Relaxed crystal structures

ErInO3 (Ibca), relaxed in r2SCAN:
{"group": "Ibca", "cell": {"a": 10.308, "b": 10.339, "c": 10.311}, "sites": [["In", "8b", 0.25, 0.25, 0.25], ["In", "8c", 0.966, 0, 0.25], ["Er", "8d", 0.25, 0.968, 0], ["Er", "8e", 0, 0.25, 0.9652], ["O", "16f", 0.391, 0.1522, 0.3782], ["O", "16f", 0.3822, 0.3933, 0.1543], ["O", "16f", 0.1557, 0.3775, 0.3882]]}

Er7In9O24 (R-3), relaxed in r2SCAN:
{"group": "R-3", "cell": {"a": 14.506, "c": 8.986}, "sites": [["Er", "3b", 0, 0, 0.5], ["In", "9d", 0.5, 0, 0.5], ["Er", "18f", 0.107, 0.1813, 0.1448], ["In", "18f", 0.7712, 0.0092, 0.4773], ["O", "18f", 0.9152, 0.0731, 0.6165], ["O", "18f", 0.1687, 0.5996, 0.5571], ["O", "18f", 0.5137, 0.9867, 0.2585], ["O", "18f", 0.3907, 0.3343, 0.5734]]}

ErGaO3 (Pnma), relaxed in r2SCAN:
{"group": "Pbnm", "cell": {"a": 5.199, "b": 5.515, "c": 7.497}, "sites": [["Er", "4c", 0.98, 0.0708, 0.25], ["Ga", "4b", 0, 0.5, 0], ["O", "4c", 0.1126, 0.4613, 0.25], ["O", "8d", 0.6924, 0.3053, 0.0573]]}

Tl3Er7In6O24 (R-3), relaxed in r2SCAN:
{"group": "R-3", "cell": {"a": 14.626, "c": 9.059}, "sites": [["Er", "3b", 0, 0, 0.5], ["Tl", "9d", 0.5, 0, 0.5], ["Er", "18f", 0.1061, 0.1804, 0.1472], ["In", "18f", 0.7725, 0.0098, 0.4799], ["O", "18f", 0.9153, 0.0713, 0.6165], ["O", "18f", 0.1727, 0.6007, 0.5592], ["O", "18f", 0.5139, 0.9876, 0.2505], ["O", "18f", 0.3889, 0.3293, 0.5811]]}

Er7In9O24 (R-3), relaxed in LDA:
{"group": "R-3", "cell": {"a": 14.345, "c": 8.884}, "sites": [["Er", "3b", 0, 0, 0.5], ["In", "9d", 0.5, 0, 0.5], ["Er", "18f", 0.1069, 0.181, 0.1447], ["In", "18f", 0.7711, 0.009, 0.4775], ["O", "18f", 0.9147, 0.0724, 0.6167], ["O", "18f", 0.1693, 0.5997, 0.5573], ["O", "18f", 0.5139, 0.9872, 0.2583], ["O", "18f", 0.3911, 0.3346, 0.574]]}

ErInO3 (R3c), relaxed in r2SCAN:
{"group": "R3c", "cell": {"a": 5.6, "c": 14.75}, "sites": [["Er", "6a", 0, 0, 0.36], ["In", "6a", 0, 0, 0.145], ["O", "18b", 0.2879, 0.9866, 0.2502]]}
